Relaxed crystal structures

Ce3Pt3Bi4 (I-43d), relaxed in r2SCAN+rVV10:
{"group": "I-43d", "cell": {"a": 9.963}, "sites": [["Ce", "12a", 0.375, 0, 0.25], ["Pt", "12b", 0.875, 0, 0.25], ["Bi", "16c", 0.0875, 0.0875, 0.0875]]}

Th3Ni3As4 (I-43d), relaxed in r2SCAN+rVV10:
{"group": "I-43d", "cell": {"a": 9.156}, "sites": [["Th", "12a", 0.375, 0, 0.25], ["Ni", "12b", 0.875, 0, 0.25], ["As", "16c", 0.0792, 0.0792, 0.0792]]}

Li3La3As4 (I-43d), relaxed in r2SCAN+rVV10:
{"group": "I-43d", "cell": {"a": 9.499}, "sites": [["La", "12a", 0.375, 0, 0.25], ["Li", "12b", 0.875, 0, 0.25], ["As", "16c", 0.0666, 0.0666, 0.0666]]}

Th3Pd3As4 (I-43d), relaxed in r2SCAN+rVV10:
{"group": "I-43d", "cell": {"a": 9.491}, "sites": [["Th", "12a", 0.375, 0, 0.25], ["Pd", "12b", 0.875, 0, 0.25], ["As", "16c", 0.0838, 0.0838, 0.0838]]}

Th3Pt3Sb4 (R3m), relaxed in r2SCAN+rVV10:
{"group": "R3m", "cell": {"a": 9.401, "c": 11.25}, "sites": [["Th", "9b", 0.1528, 0.8472, 0.3333], ["Pt", "9b", 0.1605, 0.8395, 0.5881], ["Sb", "9b", 0.8227, 0.1773, 0.1777], ["Sb", "3a", 0, 0, 0.5206]]}

Th3Pt3Sb4 (P3m1), relaxed in r2SCAN+rVV10:
{"group": "P3m1", "cell": {"a": 8.923, "c": 4.089}, "sites": [["Th", "3d", 0.5016, 0.4984, 0], ["Pt", "3d", 0.8297, 0.1703, 0.4474], ["Sb", "3d", 0.1723, 0.8277, 0.4791], ["Sb", "1c", "2/3", "1/3", 0.5409]]}
